Relaxed structures from a DFT study of the etch step SF6(g) → 3 F (each on 1 W) + SF3 (near the surface, with no covalent bond to it), where the SF3 is held as a cation (SF6 breaking its S-F bond) on bare WC(0001), ending in W

They can include metastable forms and reference structures, such as a clean host or a free molecule. Learned potentials proposed many of the starting structures, and made any amorphous part.

A slab (C36F6SW48), relaxed in r2SCAN+rVV10 with the first 36 atoms held:
91
Lattice="10.0706 0 0 -5.0353 8.7213 0 0 0 27.5" pbc="T T F"
W 0 0 6
W 5.035 0 6
W 2.518 1.454 6
W 7.553 1.454 6
W 0 2.907 6
W 5.035 2.907 6
W -2.518 4.361 6
W 2.518 4.361 6
W 0 5.814 6
W 5.035 5.814 6
W -2.518 7.268 6
W 2.518 7.268 6
C 1.679 0 7.416
C 6.714 0 7.416
C -0.839 1.454 7.416
C 4.196 1.454 7.416
C 1.679 2.907 7.416
C 6.714 2.907 7.416
C -0.839 4.361 7.416
C 4.196 4.361 7.416
C -3.357 5.814 7.416
C 1.679 5.814 7.416
C -0.839 7.268 7.416
C 4.196 7.268 7.416
W 0 0 8.833
W 5.035 0 8.833
W 2.518 1.454 8.833
W 7.553 1.454 8.833
W 0 2.907 8.833
W 5.035 2.907 8.833
W -2.518 4.361 8.833
W 2.518 4.361 8.833
W 0 5.814 8.833
W 5.035 5.814 8.833
W -2.518 7.268 8.833
W 2.518 7.268 8.833
C 1.678 0 10.253
C 6.714 0 10.253
C -0.839 1.454 10.253
C 4.196 1.454 10.253
C 1.678 2.907 10.253
C 6.714 2.907 10.253
C -0.839 4.361 10.253
C 4.196 4.361 10.253
C -3.357 5.814 10.253
C 1.678 5.814 10.253
C -0.839 7.268 10.253
C 4.196 7.268 10.253
W 0 0 11.67
W 5.035 0 11.669
W 2.518 1.454 11.67
W 7.553 1.454 11.669
W 0 2.907 11.67
W 5.035 2.907 11.669
W -2.518 4.361 11.67
W 2.518 4.361 11.669
W 0 5.814 11.669
W 5.035 5.814 11.67
W -2.518 7.268 11.67
W 2.518 7.268 11.67
C 1.678 0 13.104
C 6.713 0 13.104
C -0.839 1.453 13.104
C 4.196 1.453 13.104
C 1.679 2.907 13.104
C 6.714 2.908 13.104
C -0.84 4.36 13.104
C 4.196 4.361 13.104
C -3.356 5.813 13.105
C 1.679 5.814 13.104
C -0.839 7.268 13.104
C 4.196 7.268 13.105
W 0 0 14.46
W 5.035 0 14.459
W 2.518 1.453 14.46
W 7.552 1.454 14.459
W 0 2.907 14.459
W 5.035 2.907 14.458
W -2.517 4.36 14.462
W 2.518 4.361 14.46
W 0.001 5.814 14.458
W 5.035 5.815 14.459
W -2.518 7.269 14.459
W 2.517 7.268 14.46
F -2.43 4.335 17.592
F 7.142 2.186 17.94
F -0.802 2.848 17.96
S 7.961 3.278 18.73
F 6.653 3.71 19.488
F -1.292 4.373 19.507
F 8.277 2.231 19.858

A slab (C36F6SW48), relaxed in r2SCAN+rVV10 with the first 36 atoms held:
91
Lattice="10.0706 0 0 -5.0353 8.7213 0 0 0 27.5" pbc="T T F"
W 0 0 6
W 5.035 0 6
W 2.518 1.454 6
W 7.553 1.454 6
W 0 2.907 6
W 5.035 2.907 6
W -2.518 4.361 6
W 2.518 4.361 6
W 0 5.814 6
W 5.035 5.814 6
W -2.518 7.268 6
W 2.518 7.268 6
C 1.679 0 7.416
C 6.714 0 7.416
C -0.839 1.454 7.416
C 4.196 1.454 7.416
C 1.679 2.907 7.416
C 6.714 2.907 7.416
C -0.839 4.361 7.416
C 4.196 4.361 7.416
C -3.357 5.814 7.416
C 1.679 5.814 7.416
C -0.839 7.268 7.416
C 4.196 7.268 7.416
W 0 0 8.833
W 5.035 0 8.833
W 2.518 1.454 8.833
W 7.553 1.454 8.833
W 0 2.907 8.833
W 5.035 2.907 8.833
W -2.518 4.361 8.833
W 2.518 4.361 8.833
W 0 5.814 8.833
W 5.035 5.814 8.833
W -2.518 7.268 8.833
W 2.518 7.268 8.833
C 1.678 0 10.253
C 6.714 0 10.253
C -0.839 1.453 10.253
C 4.196 1.454 10.253
C 1.678 2.907 10.253
C 6.714 2.907 10.253
C -0.839 4.361 10.253
C 4.196 4.361 10.253
C -3.357 5.814 10.253
C 1.678 5.814 10.253
C -0.839 7.268 10.253
C 4.196 7.268 10.253
W 0 0 11.67
W 5.035 0 11.67
W 2.518 1.453 11.67
W 7.553 1.454 11.67
W 0 2.907 11.669
W 5.035 2.907 11.67
W -2.518 4.361 11.67
W 2.518 4.361 11.67
W 0 5.814 11.67
W 5.035 5.814 11.669
W -2.518 7.268 11.669
W 2.517 7.268 11.67
C 1.678 0 13.104
C 6.713 0 13.104
C -0.84 1.453 13.104
C 4.196 1.453 13.104
C 1.679 2.907 13.104
C 6.714 2.908 13.105
C -0.84 4.361 13.104
C 4.196 4.36 13.104
C -3.357 5.814 13.104
C 1.678 5.814 13.105
C -0.839 7.268 13.104
C 4.196 7.268 13.104
W -0.001 0 14.46
W 5.035 -0.001 14.459
W 2.518 1.454 14.46
W 7.553 1.452 14.46
W 0 2.907 14.458
W 5.034 2.907 14.46
W -2.518 4.36 14.461
W 2.518 4.36 14.46
W 0 5.814 14.459
W 5.035 5.814 14.458
W -2.519 7.268 14.459
W 2.518 7.268 14.46
F -2.368 4.505 17.594
F -0.488 5.698 17.794
F -2.468 6.724 17.833
S -1.807 5.546 18.649
F -1.147 4.367 19.453
F 6.947 5.391 19.493
F -1.25 6.579 19.695
